Relaxed structures from a DFT study of these cases:
- W on Si's site in W5Si3 (I4/mcm)
- W on Si's site paired with interstitial Si in W5Si3 (I4/mcm)
- interstitial W in W5Si3 (I4/mcm)
- Si on W's site in W5Si3 (I4/mcm)
- W vacancy in W5Si3 (I4/mcm)
- Si vacancy in W5Si3 (I4/mcm)

They can include metastable forms and reference structures, such as a clean host or a free molecule. Learned potentials proposed many of the starting structures, and made any amorphous part.

A periodic cell (Si47W80), relaxed in r2SCAN:
127
Lattice="9.6182 -9.6182 0 -9.6182 -9.6182 0 9.6182 0 -9.881" pbc="T T T"
Si 8.006 -16.043 -9.869
W 12.282 -15.146 -9.877
W 13.71 -12.282 -9.877
W 8.889 -11.773 -9.874
Si 6.425 -11.232 -9.869
W 2.155 -10.349 -9.874
W 17.083 -8.889 -9.874
Si 12.813 -8.006 -9.868
W 10.349 -7.465 -9.874
W 5.528 -6.956 -9.877
W 6.956 -4.091 -9.877
Si 11.232 -3.195 -9.869
Si 4.81 -4.81 -8.672
Si 4.81 -14.428 -8.62
W 9.619 -14.421 -8.646
Si 0.001 -9.619 -8.646
W 4.803 -9.619 -8.646
Si 9.619 -9.619 -8.646
W 14.435 -9.619 -8.646
W 9.619 -4.817 -8.646
Si 6.423 -17.617 -7.381
W 8.885 -17.085 -7.405
W 6.956 -15.146 -7.415
W 2.664 -13.71 -7.415
W 12.278 -13.703 -7.408
Si 7.999 -12.815 -7.381
W 5.528 -12.282 -7.416
W 0.735 -11.771 -7.405
W 10.349 -11.773 -7.418
Si 3.197 -11.24 -7.381
Si 12.813 -11.232 -7.424
W 7.467 -10.353 -7.405
W 2.155 -8.889 -7.418
W 11.771 -8.885 -7.405
Si 6.425 -8.006 -7.423
W 8.889 -7.465 -7.418
W 4.085 -6.96 -7.408
W 13.71 -6.956 -7.415
Si 1.614 -6.425 -7.423
Si 11.239 -6.423 -7.381
W 6.96 -5.535 -7.409
Si 8.006 -3.195 -7.424
W 5.535 -2.66 -7.409
W 7.465 -0.731 -7.418
W 9.618 -14.434 -6.176
Si 0.001 -9.619 -6.176
W 4.816 -9.62 -6.176
Si 9.619 -9.619 -6.176
W 14.422 -9.618 -6.176
Si 4.81 -4.81 -6.181
W 9.62 -4.804 -6.176
Si 4.81 -14.428 -6.074
Si 3.198 -17.607 -4.925
W 5.509 -16.553 -4.908
W 2.685 -15.127 -4.908
W 6.935 -13.729 -4.908
Si 1.631 -12.816 -4.925
Si 11.232 -12.812 -4.946
W 4.112 -12.303 -4.908
W -0.727 -11.769 -4.943
W 8.884 -11.776 -4.936
Si 6.422 -11.248 -4.924
W 2.158 -10.354 -4.936
W 11.769 -10.347 -4.943
W -2.156 -8.883 -4.936
W 7.47 -8.891 -4.943
Si 3.194 -8.006 -4.946
W 0.729 -7.469 -4.943
W 10.354 -7.462 -4.937
W 5.533 -6.961 -4.941
Si -1.629 -6.421 -4.924
Si 8.006 -6.426 -4.947
W 2.659 -5.533 -4.941
W 6.961 -4.086 -4.941
W 4.087 -2.659 -4.941
Si 6.426 -1.614 -4.946
W -0.004 -14.428 -3.706
W -4.808 -9.624 -3.706
Si 0.001 -9.619 -3.706
W 4.81 -9.614 -3.706
Si 9.619 -9.619 -3.706
W 0.006 -4.81 -3.706
Si 4.81 -4.81 -3.706
W 2.158 -18.502 -2.475
W 4.111 -16.553 -2.504
Si 1.63 -16.04 -2.487
W 2.685 -13.729 -2.503
Si -1.612 -12.812 -2.465
Si 7.989 -12.816 -2.487
W -4.085 -12.277 -2.47
W 5.509 -12.302 -2.503
W 0.736 -11.776 -2.475
Si 3.198 -11.249 -2.487
W 7.462 -10.354 -2.475
W -2.149 -10.347 -2.468
W 2.151 -8.891 -2.468
Si -3.197 -7.989 -2.487
Si 6.426 -8.006 -2.465
W -0.735 -7.462 -2.475
W 8.891 -7.469 -2.468
W 4.086 -6.961 -2.47
Si 1.614 -6.426 -2.465
W -2.683 -5.509 -2.503
W 6.961 -5.533 -2.47
W 2.659 -4.086 -2.47
W 0.729 -2.151 -2.468
Si 3.194 -1.614 -2.465
Si 4.81 -14.428 -1.338
W 0.002 -14.434 -1.235
W -4.802 -9.618 -1.235
Si 0.001 -9.619 -1.236
W 4.804 -9.62 -1.235
Si 9.619 -9.619 -1.236
W 0 -4.804 -1.235
Si 4.81 -4.81 -1.23
W 0.735 -17.085 -0.006
W -2.658 -13.703 -0.003
Si 1.621 -12.815 -0.03
W -5.533 -12.278 -0.003
Si 6.423 -11.239 -0.031
W 2.153 -10.353 -0.006
W -2.151 -8.885 -0.006
Si -6.421 -7.998 -0.03
W 5.535 -6.96 -0.003
Si -1.62 -6.423 -0.03
W 2.66 -5.535 -0.003
W -0.733 -2.153 -0.006

A periodic cell (Si47W80), relaxed in r2SCAN:
127
Lattice="9.6182 -9.6182 0 -9.6182 -9.6182 0 9.6182 0 -9.881" pbc="T T T"
Si 8.009 -16.037 -9.86
Si 16.044 -11.229 -9.877
Si 12.817 -8.002 -9.877
W 10.351 -7.471 -9.865
W 6.957 -4.077 -9.865
Si 11.236 -3.192 -9.865
Si 4.819 -14.434 -8.643
W 9.623 -14.423 -8.638
Si -0.006 -9.609 -8.643
W 4.807 -9.621 -8.645
Si 9.617 -9.62 -8.645
W 14.44 -9.606 -8.643
Si 4.807 -4.81 -8.645
W 9.618 -4.81 -8.649
W 8.904 -17.065 -7.399
W 6.981 -15.142 -7.399
W 2.664 -13.701 -7.41
W 12.265 -13.706 -7.406
Si 8.002 -12.807 -7.416
W 5.534 -12.279 -7.416
W 0.727 -11.764 -7.41
W 10.339 -11.781 -7.406
Si 3.193 -11.234 -7.404
Si 12.809 -11.237 -7.431
W 7.466 -10.342 -7.406
W 2.149 -8.894 -7.416
W 11.773 -8.893 -7.405
Si 6.423 -8.004 -7.416
W 8.891 -7.467 -7.409
W 4.085 -6.962 -7.406
W 13.71 -6.958 -7.409
Si 1.621 -6.426 -7.416
Si 11.236 -6.422 -7.406
W 6.961 -5.537 -7.409
Si 8.005 -3.191 -7.406
W 5.535 -2.655 -7.405
W 7.47 -0.717 -7.409
Si 6.438 -17.608 -7.34
W 9.542 -14.503 -6.159
Si 4.833 -14.434 -6.17
Si -0.006 -9.595 -6.17
W 4.809 -9.618 -6.174
Si 9.62 -9.618 -6.176
W 14.413 -9.633 -6.176
Si 4.809 -4.808 -6.176
W 9.62 -4.807 -6.176
Si 3.202 -17.622 -4.94
W 5.551 -16.601 -4.94
W 2.671 -15.154 -4.941
W 7.023 -13.764 -4.94
Si 1.618 -12.81 -4.94
W 4.09 -12.287 -4.94
W -0.727 -11.756 -4.94
W 8.887 -11.77 -4.94
Si 6.42 -11.259 -4.94
Si -3.195 -11.225 -4.94
W 11.764 -10.368 -4.94
W 2.141 -10.338 -4.94
W -2.173 -8.876 -4.94
W 7.465 -8.898 -4.94
Si 3.169 -8.007 -4.94
W 10.352 -7.466 -4.94
W 0.663 -7.405 -4.94
W 5.53 -6.963 -4.94
Si 8.005 -6.423 -4.94
W 2.657 -5.541 -4.94
W 6.961 -4.076 -4.94
Si 1.569 -3.24 -4.94
W 4.06 -2.664 -4.94
W 0.002 -14.425 -3.705
Si 4.833 -14.434 -3.711
W -4.824 -9.633 -3.704
Si -0.006 -9.595 -3.711
W 4.809 -9.618 -3.707
Si 9.62 -9.618 -3.705
W -0.076 -4.885 -3.722
Si 4.809 -4.808 -3.705
W 2.154 -18.511 -2.476
W 4.092 -16.576 -2.472
Si 1.618 -16.041 -2.475
W 2.664 -13.701 -2.471
Si -1.613 -12.809 -2.475
Si 8.002 -12.807 -2.464
W -4.083 -12.273 -2.476
W 5.534 -12.279 -2.464
W 0.727 -11.764 -2.471
Si 3.193 -11.234 -2.477
W -2.149 -10.336 -2.472
W 7.466 -10.342 -2.474
W 2.149 -8.894 -2.464
Si -3.18 -7.99 -2.541
Si 6.423 -8.004 -2.465
W 8.891 -7.467 -2.472
W -0.714 -7.447 -2.482
W 4.085 -6.962 -2.474
Si 1.621 -6.426 -2.464
W -2.637 -5.523 -2.482
W 6.961 -5.537 -2.472
W 2.647 -4.088 -2.474
W 0.721 -2.163 -2.474
Si 3.191 -1.618 -2.45
W -0.001 -14.428 -1.232
Si 4.819 -14.434 -1.238
W -4.797 -9.606 -1.238
Si -0.006 -9.609 -1.238
W 4.807 -9.621 -1.235
Si 9.617 -9.62 -1.236
W 0.005 -4.804 -1.242
Si 4.807 -4.81 -1.236
W 0.733 -17.089 -0.015
W 2.658 -15.151 0.001
W -2.661 -13.695 -0.015
Si 1.617 -12.81 -0.016
W -5.533 -12.277 -0.001
W 4.085 -12.277 0.001
W -0.724 -11.77 0.001
Si -3.192 -11.229 -0.003
W -7.467 -10.342 -0.001
W 2.151 -10.342 0.001
W -2.152 -8.885 -0.001
W 7.467 -8.885 0.001
Si -6.42 -8.002 -0.003
W -4.076 -6.961 -0.001
W 5.542 -6.961 0.001
Si -1.609 -6.418 -0.02
W 2.658 -5.533 0
W -0.724 -2.151 0

A periodic cell (Si49W79), relaxed in r2SCAN:
128
Lattice="9.6182 -9.6182 0 -9.6182 -9.6182 0 9.6182 0 -9.881" pbc="T T T"
W 10.349 -17.088 -9.875
W 12.277 -15.158 -9.876
W 6.959 -13.697 -9.875
W 8.889 -11.77 -9.876
W 7.463 -8.888 -9.878
W 5.541 -6.965 -9.878
Si 8.005 -6.423 -9.861
Si 6.417 -11.222 -9.82
Si 3.207 -8.011 -9.82
Si 4.812 -14.436 -8.651
Si -0.007 -9.617 -8.651
W 14.428 -9.619 -8.679
W 9.618 -14.429 -8.644
Si 9.621 -9.615 -8.648
Si 4.813 -4.807 -8.648
W 9.622 -4.807 -8.648
W 4.835 -9.594 -8.482
Si 3.104 -11.325 -7.671
Si 6.422 -17.625 -7.42
W 8.894 -17.091 -7.408
W 6.956 -15.153 -7.408
W 2.662 -13.743 -7.415
W 12.279 -13.699 -7.413
Si 7.992 -12.808 -7.392
W 5.491 -12.279 -7.383
W 0.686 -11.766 -7.415
W 10.348 -11.768 -7.413
Si 12.818 -11.229 -7.418
W 7.493 -10.318 -7.39
W 2.149 -8.938 -7.384
W 11.778 -8.897 -7.423
W 8.878 -7.471 -7.415
W 13.704 -6.971 -7.421
W 4.11 -6.936 -7.39
Si 1.621 -6.437 -7.392
Si 11.227 -6.437 -7.414
W 6.958 -5.551 -7.415
Si 7.991 -3.201 -7.414
W 5.532 -2.651 -7.423
W 7.458 -0.725 -7.421
Si 6.382 -8.046 -7.19
Si 4.811 -14.452 -6.173
W 9.621 -14.426 -6.177
Si 4.411 -10.018 -6.167
Si -0.023 -9.618 -6.173
Si 9.648 -9.616 -6.176
W 14.43 -9.617 -6.175
Si 4.812 -4.78 -6.176
W 9.624 -4.805 -6.176
Si 6.431 -11.201 -5.052
Si 3.228 -7.997 -5.052
Si 1.625 -12.803 -4.969
Si 8.015 -6.414 -4.95
Si 3.203 -17.625 -4.931
W 5.537 -16.584 -4.93
W 2.665 -15.158 -4.927
W 6.958 -13.693 -4.935
W 4.11 -12.312 -4.936
W -0.729 -11.763 -4.927
W 8.899 -11.763 -4.937
Si -3.196 -11.226 -4.931
W 2.117 -10.317 -4.936
W 11.781 -10.341 -4.931
W -2.156 -8.892 -4.93
W 7.507 -8.895 -4.936
W 0.735 -7.47 -4.935
W 10.349 -7.467 -4.941
W 5.534 -6.921 -4.936
Si -1.614 -6.424 -4.94
W 2.665 -5.53 -4.937
W 6.961 -4.079 -4.941
Si 1.618 -3.192 -4.934
W 4.087 -2.648 -4.931
W 4.836 -9.592 -3.856
W 0.011 -14.418 -3.703
Si 4.815 -14.435 -3.695
W -4.807 -9.617 -3.672
Si -0.007 -9.614 -3.695
Si 9.632 -9.62 -3.7
W 0 -4.811 -3.707
Si 4.809 -4.797 -3.7
W 2.157 -18.498 -2.468
W 4.081 -16.581 -2.455
Si 1.619 -16.037 -2.463
W 2.659 -13.697 -2.46
Si -1.608 -12.81 -2.462
Si 8.005 -12.814 -2.485
W -4.07 -12.271 -2.468
W 5.538 -12.272 -2.47
W 0.731 -11.769 -2.46
Si 3.211 -11.218 -2.534
W -2.153 -10.347 -2.455
W 7.466 -10.348 -2.473
W 2.157 -8.891 -2.471
Si 6.428 -8 -2.51
W -0.731 -7.468 -2.464
W 8.899 -7.46 -2.468
W 4.08 -6.963 -2.473
Si 1.614 -6.423 -2.485
W -2.658 -5.542 -2.464
W 6.968 -5.529 -2.468
W 2.661 -4.079 -2.469
W 0.731 -2.149 -2.468
Si 3.2 -1.61 -2.458
Si -3.199 -8.01 -2.449
W 4.813 -9.615 -1.298
W 0.001 -14.427 -1.232
Si 4.809 -14.429 -1.231
W -4.807 -9.618 -1.17
Si 0 -9.619 -1.231
Si 9.609 -9.611 -1.242
W 0 -4.81 -1.236
Si 4.817 -4.82 -1.242
Si -1.613 -16.041 -0.001
Si 1.615 -12.814 -0.001
W -5.523 -12.289 -0.033
W 4.08 -12.273 -0.012
Si 6.418 -11.227 -0.018
W -7.478 -10.333 -0.033
W 2.155 -10.349 -0.012
W 7.464 -8.889 -0.012
Si 3.201 -8.01 -0.018
W 0.733 -7.469 -0.005
W 5.539 -6.965 -0.012
W 2.66 -5.544 -0.015
W -2.659 -4.077 -0.005
Si 1.617 -3.193 -0.001
W -0.733 -2.15 -0.015

A periodic cell (Si49W79), relaxed in r2SCAN:
128
Lattice="9.6182 -9.6182 0 -9.6182 -9.6182 0 9.6182 0 -9.881" pbc="T T T"
W 10.336 -17.089 -9.878
Si 7.995 -16.043 -9.862
W 12.271 -15.162 -9.87
W 6.955 -13.7 -9.868
W 13.713 -12.285 -9.862
W 8.882 -11.774 -9.879
W 2.149 -10.347 -9.875
W 17.087 -8.896 -9.872
Si 12.81 -8.007 -9.869
W 5.529 -6.961 -9.878
Si 6.416 -11.24 -9.845
W 4.816 -9.606 -8.652
Si 4.811 -4.813 -8.65
W 9.612 -4.817 -8.651
Si 4.813 -14.421 -8.635
W 9.608 -14.421 -8.642
Si 0.001 -9.629 -8.641
Si 9.618 -9.622 -8.65
W 14.437 -9.623 -8.645
W 2.647 -13.745 -7.452
Si 3.174 -11.223 -7.496
Si 6.428 -17.624 -7.397
W 8.886 -17.089 -7.407
W 6.939 -15.148 -7.392
W 12.28 -13.698 -7.411
Si 7.975 -12.801 -7.387
W 0.75 -11.782 -7.388
W 10.346 -11.775 -7.423
Si 12.814 -11.232 -7.415
W 7.471 -10.339 -7.41
W 2.152 -8.868 -7.418
W 11.773 -8.893 -7.404
Si 6.426 -8 -7.414
W 8.885 -7.47 -7.425
W 4.085 -6.955 -7.414
W 13.713 -6.963 -7.419
Si 1.609 -6.417 -7.415
Si 11.225 -6.444 -7.402
W 6.962 -5.529 -7.414
Si 8.009 -3.193 -7.418
W 5.537 -2.662 -7.409
W 7.473 -0.732 -7.411
W 5.45 -12.269 -7.292
Si 4.752 -14.387 -6.154
W 9.619 -14.427 -6.176
Si 0.018 -9.631 -6.173
W 4.805 -9.599 -6.181
Si 9.625 -9.62 -6.18
W 14.43 -9.625 -6.176
Si 4.809 -4.809 -6.178
W 9.619 -4.811 -6.179
Si 3.203 -17.615 -4.941
W 5.542 -16.567 -4.941
Si 7.998 -16.04 -4.941
W 2.652 -15.145 -4.941
W 6.961 -13.684 -4.941
Si 1.693 -12.827 -4.941
Si 4.199 -11.869 -4.941
W -0.716 -11.79 -4.941
W 8.952 -11.775 -4.941
Si -3.179 -11.231 -4.941
Si 6.511 -11.214 -4.941
W 2.174 -10.37 -4.941
W 11.78 -10.348 -4.941
W -2.146 -8.893 -4.941
W 7.478 -8.88 -4.941
Si 3.185 -7.998 -4.941
W 0.724 -7.476 -4.941
W 10.333 -7.484 -4.941
W 5.534 -6.955 -4.941
Si 8.006 -6.416 -4.941
W 2.659 -5.529 -4.941
W 6.955 -4.086 -4.941
Si 1.632 -3.202 -4.941
W 4.096 -2.657 -4.941
W 0.001 -14.429 -3.704
Si 4.752 -14.386 -3.728
W -4.806 -9.625 -3.706
Si 0.018 -9.632 -3.709
W 4.805 -9.599 -3.701
Si 9.625 -9.62 -3.703
W 0.001 -4.809 -3.706
Si 4.809 -4.809 -3.704
W 5.45 -12.269 -2.59
W 2.155 -18.511 -2.478
W 4.095 -16.581 -2.463
Si 1.607 -16.062 -2.48
Si -1.609 -12.812 -2.464
Si 7.975 -12.801 -2.495
W -4.081 -12.28 -2.474
W 0.75 -11.782 -2.494
W -2.145 -10.351 -2.471
W 7.471 -10.339 -2.473
W 2.152 -8.868 -2.465
Si -3.191 -8.006 -2.485
Si 6.426 -8 -2.468
W -0.732 -7.471 -2.475
W 8.885 -7.47 -2.458
W 4.085 -6.955 -2.468
Si 1.609 -6.417 -2.467
W -2.679 -5.529 -2.49
W 6.962 -5.529 -2.469
W 2.662 -4.08 -2.471
W 0.728 -2.157 -2.459
Si 3.195 -1.614 -2.467
W 2.647 -13.745 -2.431
Si 3.174 -11.223 -2.386
W -0.007 -14.436 -1.231
Si 4.813 -14.421 -1.247
W -4.799 -9.623 -1.237
Si 0.001 -9.629 -1.241
W 4.816 -9.606 -1.23
Si 9.618 -9.622 -1.232
W -0.01 -4.803 -1.24
Si 4.811 -4.813 -1.232
Si 1.615 -12.813 -0.001
W -5.523 -12.285 -0.02
Si 6.417 -11.241 -0.037
W 2.149 -10.347 -0.007
W -2.15 -8.896 -0.01
Si -6.427 -8.007 -0.013
W 0.718 -7.471 -0.004
W 5.529 -6.961 -0.004
Si -1.623 -6.425 -0.02
W 2.652 -5.544 -0.012
W -2.663 -4.082 -0.014
Si 1.615 -3.195 -0.001
W -0.736 -2.156 -0.003

A periodic cell (Si47W81), relaxed in r2SCAN:
128
Lattice="9.6182 -9.6182 0 -9.6182 -9.6182 0 9.6182 0 -9.881" pbc="T T T"
W 12.276 -15.152 -9.876
W 13.699 -12.27 -9.873
W 8.894 -11.77 -9.876
Si 6.425 -11.23 -9.879
W 11.776 -10.347 -9.873
W 7.47 -8.887 -9.878
Si 3.197 -8.004 -9.879
W 10.354 -7.465 -9.86
W 5.541 -6.958 -9.878
W 6.962 -4.074 -9.86
Si 8.002 -16.045 -9.834
Si 4.809 -14.417 -8.651
Si 0.01 -9.619 -8.651
W 4.81 -9.618 -8.652
W 9.609 -4.819 -8.652
W 9.614 -14.432 -8.634
Si 9.619 -9.618 -8.647
W 14.454 -9.592 -8.636
Si 4.81 -4.809 -8.647
W 8.937 -17.103 -7.389
W 6.943 -15.109 -7.389
W 2.651 -13.706 -7.416
W 12.286 -13.698 -7.415
Si 8.007 -12.802 -7.41
W 5.53 -12.267 -7.412
W 0.722 -11.776 -7.416
W 10.349 -11.761 -7.415
Si 3.193 -11.235 -7.405
Si 12.819 -11.227 -7.426
W 7.469 -10.34 -7.411
W 2.161 -8.898 -7.412
W 11.773 -8.892 -7.413
Si 6.422 -8.006 -7.417
W 8.887 -7.467 -7.418
W 4.088 -6.959 -7.411
W 13.701 -6.959 -7.447
Si 1.626 -6.421 -7.41
Si 11.23 -6.426 -7.412
W 6.961 -5.54 -7.418
Si 8.002 -3.198 -7.413
W 5.536 -2.655 -7.413
W 7.468 -0.727 -7.447
Si 6.458 -17.588 -7.304
Si 4.784 -14.416 -6.183
W 9.635 -14.411 -6.171
Si 0.012 -9.644 -6.182
W 4.813 -9.615 -6.178
Si 9.618 -9.614 -6.176
W 14.43 -9.617 -6.176
Si 4.814 -4.809 -6.176
W 9.611 -4.817 -6.179
W 5.39 -16.583 -4.94
W 2.645 -15.167 -4.94
W 6.926 -13.647 -4.94
Si 1.607 -12.821 -4.94
W 4.077 -12.278 -4.94
W -0.739 -11.783 -4.94
W 8.902 -11.764 -4.94
Si 6.419 -11.217 -4.94
W 2.15 -10.351 -4.94
W 11.77 -10.343 -4.94
W -2.155 -9.037 -4.94
W 7.469 -8.892 -4.94
Si 3.211 -8.008 -4.94
Si 12.769 -8.019 -4.94
W 0.781 -7.502 -4.94
W 10.321 -7.463 -4.94
W 5.536 -6.959 -4.94
W -1.719 -6.528 -4.94
Si 7.999 -6.429 -4.94
W 2.663 -5.526 -4.94
W 6.965 -4.107 -4.94
Si 1.625 -3.185 -4.94
W 4.085 -2.658 -4.94
Si 6.409 -1.659 -4.94
W -0.007 -14.435 -3.701
Si 4.784 -14.416 -3.698
W -4.807 -9.617 -3.705
Si 0.012 -9.644 -3.698
W 4.813 -9.615 -3.702
Si 9.619 -9.614 -3.704
W 0.017 -4.793 -3.71
Si 4.814 -4.809 -3.704
Si -3.16 -7.97 -2.577
W 2.155 -18.51 -2.468
Si 1.612 -16.045 -2.468
W 2.652 -13.706 -2.464
Si -1.617 -12.816 -2.468
Si 8.007 -12.802 -2.471
W -4.082 -12.274 -2.468
W 5.53 -12.267 -2.468
W 0.722 -11.776 -2.464
Si 3.193 -11.235 -2.476
W 7.469 -10.34 -2.47
W 2.161 -8.898 -2.468
Si 6.422 -8.006 -2.464
W -0.681 -7.485 -2.491
W 8.887 -7.467 -2.463
W 4.088 -6.959 -2.47
Si 1.626 -6.421 -2.471
W -2.675 -5.491 -2.491
W 6.961 -5.54 -2.463
W 2.667 -4.08 -2.466
W 0.73 -2.143 -2.466
Si 3.201 -1.609 -2.455
W 4.082 -16.578 -2.434
W -2.15 -10.346 -2.434
W -0.01 -14.438 -1.228
Si 4.809 -14.417 -1.23
W -4.782 -9.592 -1.244
Si 0.011 -9.619 -1.23
W 4.81 -9.618 -1.229
Si 9.619 -9.618 -1.233
W -0.004 -4.814 -1.246
Si 4.81 -4.809 -1.233
W 0.736 -17.084 -0.02
W -2.656 -13.692 -0.02
Si 1.611 -12.817 0
W -5.537 -12.27 -0.007
Si 6.425 -11.231 -0.001
W -7.46 -10.347 -0.007
W 7.47 -8.887 -0.003
Si 3.197 -8.004 -0.001
W 5.541 -6.958 -0.003
Si -1.617 -6.426 -0.047
W 2.658 -5.534 -0.004
Si 1.611 -3.198 0
W -0.725 -2.152 -0.004

A periodic cell (Si47W81), relaxed in r2SCAN:
128
Lattice="9.6182 -9.6182 0 -9.6182 -9.6182 0 9.6182 0 -9.881" pbc="T T T"
W 10.345 -17.089 -9.88
W 12.27 -15.157 -9.852
Si 11.227 -12.808 -9.87
W 13.7 -12.269 -9.852
W 8.889 -11.767 -9.879
Si 16.049 -11.226 -9.87
W 2.149 -10.35 -9.878
W 7.471 -8.894 -9.88
W 17.089 -8.888 -9.879
Si 3.19 -8.012 -9.869
W 10.351 -7.471 -9.879
W 5.539 -6.969 -9.852
Si 8.012 -6.431 -9.869
W 6.97 -4.081 -9.852
W 8.894 -2.149 -9.88
Si 4.81 -14.428 -8.663
W 9.62 -14.426 -8.646
Si 0.001 -9.619 -8.646
W 4.808 -9.619 -8.646
Si 9.62 -9.619 -8.646
W 14.43 -9.619 -8.646
Si 4.81 -4.81 -8.63
W 9.62 -4.812 -8.646
Si 6.431 -17.63 -7.423
W 8.894 -17.089 -7.412
W 6.97 -15.157 -7.44
W 2.651 -13.699 -7.44
W 12.275 -13.697 -7.399
Si 8.012 -12.808 -7.423
W 5.539 -12.269 -7.439
W 0.726 -11.767 -7.412
W 10.35 -11.767 -7.413
Si 3.19 -11.226 -7.422
Si 12.813 -11.232 -7.411
W 7.472 -10.344 -7.412
W 2.149 -8.888 -7.413
W 11.767 -8.894 -7.412
Si 6.425 -8.006 -7.411
W 8.888 -7.471 -7.413
W 4.079 -6.963 -7.399
W 13.7 -6.969 -7.441
Si 1.615 -6.425 -7.411
Si 11.227 -6.43 -7.422
W 6.964 -5.541 -7.399
Si 8.006 -3.195 -7.411
W 5.542 -2.656 -7.399
W 7.471 -0.732 -7.414
Si 4.81 -14.428 -6.216
W 9.629 -14.434 -6.18
Si 0.001 -9.619 -6.179
W 4.816 -9.61 -6.179
Si 9.62 -9.619 -6.179
W 14.423 -9.629 -6.18
Si 4.81 -4.81 -6.172
W 9.611 -4.804 -6.179
W 5.508 -16.632 -5.005
W 2.607 -15.126 -5.003
W 7.013 -13.73 -5.004
W 4.112 -12.226 -5.002
Si 1.623 -12.8 -4.942
W -0.721 -11.771 -4.941
W 8.901 -11.76 -4.947
Si -3.192 -11.233 -4.938
Si 6.439 -11.24 -4.942
W 2.142 -10.337 -4.947
W 11.771 -10.341 -4.941
W -2.14 -8.9 -4.947
W 7.468 -8.897 -4.941
Si 3.195 -8.005 -4.938
Si 12.8 -7.998 -4.942
W 0.723 -7.467 -4.941
W 10.338 -7.478 -4.947
W 5.537 -6.958 -4.941
Si -1.621 -6.438 -4.942
Si 8.006 -6.425 -4.938
W 2.662 -5.536 -4.941
W 6.959 -4.083 -4.941
Si 1.615 -3.194 -4.938
W 4.084 -2.662 -4.941
W -0.003 -14.428 -3.705
W 4.812 -14.431 -3.706
W -4.808 -9.623 -3.705
Si 0.001 -9.619 -3.706
W 4.81 -9.614 -3.706
Si 9.619 -9.619 -3.705
W 0.005 -4.81 -3.705
Si 4.81 -4.81 -3.705
W 2.142 -18.519 -2.464
Si 1.623 -16.056 -2.469
Si -1.613 -12.812 -2.473
Si 7.998 -12.8 -2.469
W -4.082 -12.28 -2.47
W 0.719 -11.76 -2.464
Si 3.182 -11.24 -2.469
W -2.151 -10.341 -2.47
W 7.479 -10.338 -2.464
W 2.153 -8.897 -2.47
Si -3.18 -7.997 -2.469
Si 6.426 -8.005 -2.473
W -0.718 -7.478 -2.464
W 8.897 -7.467 -2.47
W 4.084 -6.958 -2.47
Si 1.615 -6.425 -2.473
W 6.959 -5.536 -2.47
W 2.662 -4.083 -2.47
W 0.723 -2.152 -2.47
Si 3.195 -1.614 -2.473
W 4.113 -16.631 -2.407
W 2.608 -13.73 -2.409
W 5.508 -12.225 -2.408
W -2.604 -5.507 -2.406
W -0.008 -14.434 -1.232
Si 4.811 -14.428 -1.195
W -4.802 -9.628 -1.232
Si 0.001 -9.619 -1.232
W 4.804 -9.61 -1.232
Si 9.62 -9.619 -1.232
W 0.011 -4.804 -1.231
Si 4.81 -4.81 -1.239
Si -1.612 -16.043 0
W -2.655 -13.696 -0.012
W -5.539 -12.275 -0.012
Si -3.193 -11.232 0
W 2.149 -10.344 0.001
Si 3.195 -8.006 0
W 5.542 -6.963 -0.012
W 2.657 -5.541 -0.012
Si 1.615 -3.195 0
